Relaxed structures from a DFT study of gaseous AlMe3(PMe3); name: trimethyl(trimethylphosphine)aluminium

They can include metastable forms and fragments. An ion may have rearranged or come apart. Learned potentials proposed many of the starting structures.

The neutral form of AlMe3(PMe3) (1 Al, 6 C, 18 H and 1 P atoms, singlet), relaxed in ωB97X-D3(BJ):
26
pbc="F F F"
Al -0.558 -1.201 0.557
C 0.415 -2.554 -0.518
H 0.106 -3.579 -0.245
H 0.227 -2.452 -1.602
H 1.509 -2.51 -0.368
C -2.473 -0.91 0.131
H -2.877 0.01 0.592
H -3.096 -1.743 0.504
H -2.661 -0.843 -0.956
C -0.007 -0.981 2.449
H 1.09 -0.917 2.569
H -0.442 -0.078 2.916
H -0.337 -1.837 3.064
C -0.19 2.381 0.39
P 0.395 0.851 -0.395
C 0.041 1.09 -2.161
C 2.206 0.956 -0.284
H -1.285 2.434 0.298
H 0.061 2.352 1.46
H 0.259 3.275 -0.068
H 0.436 0.233 -2.724
H -1.049 1.12 -2.305
H 0.487 2.019 -2.546
H 2.504 0.896 0.773
H 2.59 1.891 -0.72
H 2.646 0.097 -0.812

The cation of AlMe3(PMe3) (1 Al, 6 C, 18 H and 1 P atoms, charge +1, doublet), relaxed in ωB97X-D3(BJ):
26
pbc="F F F"
Al -0.653 -1.122 0.188
C 0.421 -2.664 -0.287
H 0.038 -3.589 0.176
H 0.39 -2.818 -1.38
H 1.48 -2.561 -0.002
C -2.562 -0.813 0.314
H -2.82 0.124 0.835
H -3.078 -1.637 0.832
H -2.997 -0.752 -0.7
C -0.083 -0.945 2.486
H 1.008 -0.946 2.398
H -0.599 -0.01 2.727
H -0.573 -1.885 2.763
C -0.104 2.393 0.324
P 0.453 0.902 -0.534
C 0.108 1.175 -2.29
C 2.253 0.85 -0.375
H -1.195 2.491 0.224
H 0.148 2.331 1.392
H 0.378 3.284 -0.104
H 0.476 0.322 -2.88
H -0.976 1.272 -2.446
H 0.605 2.093 -2.639
H 2.536 0.754 0.683
H 2.701 1.769 -0.781
H 2.647 -0.017 -0.925
